Relaxed structures: Pm-3m BaMoO3(100) on P63/mmc BaAgP(10-10)

5 cells of BaMoO3(100) on 2 of BaAgP(10-10), with [02-1] along [0001]; the film is strained by −0.5% and −1.6% in the plane and +1.0% along its normal. The learned potential PET-MAD placed the film on the substrate, for up to three pairs of terminations. DFT then relaxed up to 6 Å on each side of the interface, with the rest of the substrate held and the rest of the film rigid, and the same atoms of each slab alone.

The interface (24 Ag, 39 Ba, 15 Mo, 45 O and 24 P atoms), relaxed in r2SCAN+rVV10:
147
Lattice="0 8.8647 0 -8.9675 0 0 0 0 50.4" pbc="T T F"
Ag -6.724 6.646 7.358
Ag -2.241 6.646 7.358
P -8.966 6.645 8.323
P -4.482 6.645 8.323
Ba -6.721 0.033 9.638
Ba -2.237 0.033 9.638
Ba -6.726 4.402 9.64
Ba -2.243 4.402 9.64
P -4.483 2.22 10.864
P 0 2.22 10.864
Ag -4.485 6.648 10.898
Ag -0.002 6.648 10.898
Ag -6.721 2.215 12.215
Ag -2.237 2.215 12.215
P -6.727 6.653 12.167
P -2.243 6.653 12.167
Ba -4.484 0 13.493
Ba 0 0 13.493
Ba -4.484 4.432 13.493
Ba 0 4.432 13.493
P -6.726 2.216 14.788
P -2.242 2.216 14.788
Ag -6.726 6.649 14.788
Ag -2.242 6.649 14.788
Ag -4.484 2.216 16.082
Ag 0 2.216 16.082
P -4.484 6.649 16.082
P 0 6.649 16.082
Ba -6.726 0 17.376
Ba -2.242 0 17.376
Ba -6.726 4.432 17.376
Ba -2.242 4.432 17.376
P -4.484 2.216 18.671
P 0 2.216 18.671
Ag -4.484 6.649 18.671
Ag 0 6.649 18.671
Ag -6.726 2.216 19.965
Ag -2.242 2.216 19.965
P -6.726 6.649 19.965
P -2.242 6.649 19.965
Ba -4.484 0 21.259
Ba 0 0 21.259
Ba -4.484 4.432 21.259
Ba 0 4.432 21.259
P -6.726 2.216 22.554
P -2.242 2.216 22.554
Ag -6.726 6.649 22.554
Ag -2.242 6.649 22.554
Ag -4.484 2.216 23.848
Ag 0 2.216 23.848
P -4.484 6.649 23.848
P 0 6.649 23.848
Ba -6.726 0 25.142
Ba -2.242 0 25.142
Ba -6.726 4.432 25.142
Ba -2.242 4.432 25.142
Ag -4.479 6.649 26.399
Ag -0.001 6.709 26.41
P -8.961 2.234 26.452
P -4.47 2.219 26.483
Ag -2.189 2.105 27.706
Ag -6.749 2.211 27.686
P -2.241 6.644 27.726
P -6.72 6.661 27.72
Ba -8.949 4.577 28.89
Ba -4.488 4.518 28.991
Ba -4.489 8.76 28.978
Ba -8.957 8.567 29.338
P -2.24 1.814 30.235
P -6.7 2.457 30.211
Ag -0.033 2.385 30.933
Ag -4.436 2.198 31.189
O -0.762 8.194 32.744
O -7.926 4.691 32.829
O -3.471 0.212 32.898
Mo -1.745 1.103 32.861
Mo -6.968 2.901 32.876
O -5.22 3.801 32.943
O -1.651 5.541 32.881
Mo -8.821 6.433 32.945
O -4.34 6.436 32.855
O -7.028 7.332 32.867
O -6.114 1.103 33.019
Mo -3.406 4.697 33.028
Mo -5.267 8.182 33.007
O -8.821 2.002 33.117
O -2.567 2.907 33.094
Ba -7.956 0.249 34.86
Ba -4.343 2.001 34.936
Ba -0.727 3.761 34.881
Ba -6.156 5.541 34.874
O -8.834 6.459 34.936
Ba -2.528 7.342 34.869
O -1.671 1.046 34.963
O -7.005 2.94 34.968
O -3.475 4.727 34.983
O -5.206 8.163 34.973
O -3.446 0.232 36.985
O -6.14 1.117 36.971
Mo -1.649 1.117 36.973
O -8.825 2.006 36.965
Mo -7.032 2.895 36.971
O -2.543 2.894 36.968
O -5.236 3.781 36.984
O -7.926 4.669 36.973
Mo -3.445 4.674 36.996
O -1.649 5.558 36.977
Mo -8.826 6.443 36.985
O -4.341 6.441 37
O -7.032 7.323 36.975
Mo -5.239 8.205 36.998
O -0.755 8.212 36.981
Ba -7.93 0.232 38.984
O -1.65 1.122 38.981
Ba -4.343 2.005 38.984
O -7.03 2.895 38.981
Ba -0.756 3.778 38.984
O -3.443 4.668 38.981
Ba -6.136 5.551 38.984
O -8.824 6.44 38.981
Ba -2.549 7.324 38.984
O -5.237 8.213 38.981
O -6.133 1.12 41.048
Mo -1.65 1.12 41.031
Mo -7.031 2.893 41.031
O -2.546 2.893 41.048
O -7.926 4.666 41.048
Mo -3.444 4.666 41.031
Mo -8.824 6.439 41.031
O -4.339 6.439 41.048
Mo -5.237 8.212 41.031
O -0.752 8.212 41.048
O -3.444 0.235 41.052
O -8.825 2.008 41.052
O -5.237 3.781 41.052
O -1.65 5.554 41.052
O -7.031 7.327 41.052
Ba -7.926 0.234 42.998
Ba -4.339 2.007 42.998
Ba -0.752 3.78 42.998
Ba -6.133 5.553 42.998
Ba -2.546 7.326 42.998
O -1.65 1.119 43.061
O -7.031 2.892 43.061
O -3.444 4.665 43.061
O -8.824 6.437 43.061
O -5.237 8.21 43.061

The strained slab of Pm-3m BaMoO3(100) alone (15 Ba, 15 Mo and 45 O atoms), relaxed in r2SCAN+rVV10:
75
Lattice="0 8.8647 0 -8.9675 0 0 0 0 24" pbc="T T F"
O -3.436 0.233 6.943
O -6.126 1.12 6.943
O -8.816 2.006 6.943
O -2.539 2.893 6.943
O -5.229 3.779 6.943
O -7.919 4.666 6.943
O -1.642 5.552 6.943
O -4.332 6.439 6.943
O -7.023 7.325 6.943
O -0.745 8.212 6.943
Mo -1.643 1.12 7.024
Mo -7.023 2.893 7.024
Mo -3.436 4.666 7.024
Mo -8.817 6.439 7.024
Mo -5.23 8.211 7.024
Ba -7.92 0.233 8.903
Ba -4.333 2.006 8.903
Ba -0.746 3.779 8.903
Ba -6.126 5.552 8.903
Ba -2.539 7.325 8.903
O -1.642 1.12 8.985
O -7.023 2.893 8.985
O -3.436 4.666 8.985
O -8.816 6.439 8.985
O -5.229 8.212 8.985
O -3.436 0.233 10.998
O -6.126 1.12 10.998
Mo -1.642 1.12 11.013
O -8.816 2.006 10.998
Mo -7.023 2.893 11.013
O -2.539 2.893 10.998
O -5.229 3.779 10.998
O -7.919 4.665 10.998
Mo -3.436 4.665 11.013
O -1.642 5.552 10.998
Mo -8.816 6.438 11.013
O -4.332 6.438 10.998
O -7.023 7.325 10.998
Mo -5.229 8.211 11.013
O -0.746 8.211 10.998
Ba -7.921 0.231 13.005
O -1.641 1.121 13.002
Ba -4.334 2.004 13.005
O -7.021 2.894 13.002
Ba -0.747 3.777 13.005
O -3.434 4.667 13.002
Ba -6.127 5.55 13.005
O -8.815 6.439 13.002
Ba -2.54 7.323 13.005
O -5.228 8.213 13.002
O -3.435 0.234 15.073
O -6.124 1.119 15.069
Mo -1.641 1.119 15.052
O -8.816 2.007 15.073
Mo -7.022 2.892 15.052
O -2.537 2.892 15.069
O -5.229 3.78 15.073
O -7.917 4.665 15.069
Mo -3.435 4.665 15.052
O -1.642 5.553 15.073
Mo -8.816 6.438 15.052
O -4.33 6.438 15.069
O -7.022 7.325 15.073
Mo -5.229 8.211 15.052
O -0.743 8.211 15.069
Ba -7.917 0.233 17.019
Ba -4.33 2.006 17.019
Ba -0.743 3.779 17.019
Ba -6.124 5.552 17.019
Ba -2.537 7.325 17.019
O -1.641 1.118 17.082
O -7.022 2.89 17.082
O -3.435 4.663 17.082
O -8.815 6.436 17.082
O -5.228 8.209 17.082

The interface (24 Ag, 39 Ba, 15 Mo, 45 O and 24 P atoms), relaxed in r2SCAN+rVV10:
147
Lattice="0 8.8647 0 -8.9675 0 0 0 0 50.4" pbc="T T F"
Ag -6.724 6.646 6.936
Ag -2.241 6.646 6.936
P -8.966 6.645 7.901
P -4.482 6.645 7.901
Ba -6.721 0.033 9.216
Ba -2.237 0.033 9.216
Ba -6.726 4.402 9.218
Ba -2.243 4.402 9.218
P -4.483 2.22 10.441
P 0 2.22 10.441
Ag -4.485 6.648 10.475
Ag -0.002 6.648 10.475
P -6.727 6.653 11.745
P -2.243 6.653 11.745
Ag -6.721 2.215 11.793
Ag -2.237 2.215 11.793
Ba -4.484 0 13.071
Ba 0 0 13.071
Ba -4.484 4.432 13.071
Ba 0 4.432 13.071
P -6.726 2.216 14.365
P -2.242 2.216 14.365
Ag -6.726 6.649 14.365
Ag -2.242 6.649 14.365
Ag -4.484 2.216 15.66
Ag 0 2.216 15.66
P -4.484 6.649 15.66
P 0 6.649 15.66
Ba -6.726 0 16.954
Ba -2.242 0 16.954
Ba -6.726 4.432 16.954
Ba -2.242 4.432 16.954
P -4.484 2.216 18.248
P 0 2.216 18.248
Ag -4.484 6.649 18.248
Ag 0 6.649 18.248
Ag -6.726 2.216 19.543
Ag -2.242 2.216 19.543
P -6.726 6.649 19.543
P -2.242 6.649 19.543
Ba -4.484 0 20.837
Ba 0 0 20.837
Ba -4.484 4.432 20.837
Ba 0 4.432 20.837
P -6.726 2.216 22.131
P -2.242 2.216 22.131
Ag -6.726 6.649 22.131
Ag -2.242 6.649 22.131
Ag -4.484 2.216 23.426
Ag 0 2.216 23.426
P -4.484 6.649 23.426
P 0 6.649 23.426
Ba -6.726 0 24.72
Ba -2.242 0 24.72
Ba -6.726 4.432 24.72
Ba -2.242 4.432 24.72
Ag -8.966 6.618 25.995
Ag -4.485 6.682 25.994
P -4.481 2.199 26.057
P -0.004 2.236 26.058
Ag -6.726 2.217 27.333
P -6.726 6.651 27.317
P -2.242 6.651 27.316
Ag -2.242 2.218 27.35
Ba -4.489 4.535 28.485
Ba -8.963 8.768 28.489
Ba -0.02 4.444 28.665
Ba -4.465 8.858 28.666
P -6.729 2.218 29.914
P -2.244 2.222 29.936
Ag -8.948 1.905 30.94
Ag -4.51 2.539 30.935
Ba -5.898 0.446 33.221
Ba -7.574 4.021 33.221
O -8.547 1.347 33.288
Ba -2.251 2.233 33.305
O -4.924 3.121 33.288
O -1.335 4.933 33.347
Ba -4.017 5.767 33.284
O -6.736 6.666 33.323
Ba -0.487 7.565 33.283
O -3.169 8.399 33.347
O -1.356 0.456 35.315
O -4.058 1.341 35.312
Mo -8.531 1.361 35.313
O -6.736 2.234 35.288
Mo -4.94 3.107 35.312
O -0.446 3.127 35.312
O -3.148 4.011 35.315
O -5.833 4.889 35.301
Mo -1.335 4.894 35.311
O -8.518 5.784 35.315
Mo -6.736 6.666 35.304
O -2.252 6.666 35.33
O -4.953 7.548 35.315
O -7.638 8.443 35.301
Mo -3.169 8.438 35.311
Ba -5.845 0.459 37.348
Ba -7.627 4.009 37.348
Ba -4.044 5.776 37.347
Ba -0.46 7.556 37.347
O -8.526 1.351 37.368
Ba -2.252 2.234 37.35
O -4.946 3.116 37.368
O -1.349 4.889 37.369
O -6.736 6.666 37.367
O -3.156 8.443 37.368
O -1.355 0.461 39.369
Mo -8.53 1.347 39.351
O -4.044 1.348 39.369
O -6.736 2.234 39.369
Mo -4.942 3.12 39.351
O -0.457 3.121 39.369
O -3.149 4.007 39.369
O -5.837 4.894 39.369
Mo -1.355 4.893 39.351
O -8.529 5.78 39.369
Mo -6.736 6.666 39.351
O -2.25 6.667 39.369
O -4.942 7.553 39.369
O -7.631 8.44 39.369
Mo -3.149 8.439 39.351
O -8.529 1.344 41.403
O -4.942 3.117 41.403
O -1.355 4.89 41.403
O -6.735 6.663 41.403
O -3.148 8.436 41.403
Ba -5.841 0.46 41.453
Ba -2.254 2.233 41.453
Ba -7.634 4.005 41.453
Ba -4.047 5.779 41.453
Ba -0.46 7.551 41.453
Mo -8.53 1.348 43.347
Mo -4.943 3.121 43.347
Mo -1.356 4.894 43.347
Mo -6.736 6.667 43.347
Mo -3.149 8.44 43.347
O -1.357 0.46 43.429
O -4.044 1.348 43.437
O -6.738 2.233 43.429
O -0.457 3.121 43.437
O -3.151 4.006 43.429
O -5.838 4.894 43.437
O -8.531 5.779 43.429
O -2.251 6.667 43.437
O -4.944 7.552 43.429
O -7.631 8.44 43.437

The strained slab of Pm-3m BaMoO3(100) alone (15 Ba, 15 Mo and 45 O atoms), relaxed in r2SCAN+rVV10:
75
Lattice="0 8.8647 0 -8.9675 0 0 0 0 24" pbc="T T F"
O -8.529 1.349 6.929
O -4.942 3.123 6.929
O -1.355 4.895 6.929
O -6.736 6.668 6.929
O -3.149 8.441 6.929
Ba -5.839 0.464 6.973
Ba -2.252 2.237 6.973
Ba -7.632 4.01 6.973
Ba -4.045 5.783 6.973
Ba -0.458 7.556 6.973
O -1.355 0.464 8.943
Mo -8.529 1.35 8.949
O -4.045 1.35 8.948
O -6.736 2.237 8.943
Mo -4.942 3.123 8.949
O -0.459 3.123 8.948
O -3.149 4.01 8.943
O -5.839 4.896 8.948
Mo -1.355 4.896 8.949
O -8.529 5.783 8.943
Mo -6.736 6.669 8.949
O -2.252 6.669 8.948
O -4.942 7.556 8.943
O -7.633 8.442 8.948
Mo -3.149 8.442 8.949
Ba -5.839 0.464 11
O -8.53 1.351 11.012
Ba -2.252 2.237 11
O -4.943 3.124 11.012
Ba -7.633 4.01 11
O -1.356 4.896 11.012
Ba -4.046 5.783 11
O -6.736 6.67 11.012
Ba -0.459 7.556 11
O -3.149 8.442 11.012
O -1.356 0.465 13.014
Mo -8.53 1.351 12.996
O -4.044 1.352 13.014
O -6.736 2.238 13.014
Mo -4.943 3.124 12.996
O -0.457 3.125 13.014
O -3.149 4.011 13.014
O -5.838 4.898 13.014
Mo -1.356 4.897 12.996
O -8.53 5.784 13.014
Mo -6.736 6.67 12.996
O -2.251 6.67 13.014
O -4.943 7.556 13.014
O -7.631 8.444 13.014
Mo -3.149 8.443 12.996
O -8.529 1.348 15.047
O -4.942 3.121 15.047
O -1.355 4.894 15.047
O -6.735 6.667 15.047
O -3.148 8.44 15.047
Ba -5.841 0.464 15.098
Ba -2.254 2.236 15.098
Ba -7.635 4.009 15.098
Ba -4.048 5.782 15.098
Ba -0.461 7.555 15.098
Mo -8.53 1.351 16.992
Mo -4.943 3.124 16.992
Mo -1.356 4.897 16.992
Mo -6.737 6.67 16.992
Mo -3.15 8.443 16.992
O -1.357 0.464 17.074
O -4.045 1.352 17.082
O -6.738 2.237 17.074
O -0.458 3.125 17.082
O -3.151 4.01 17.074
O -5.838 4.898 17.082
O -8.531 5.783 17.074
O -2.251 6.671 17.082
O -4.944 7.556 17.074
O -7.632 8.444 17.082
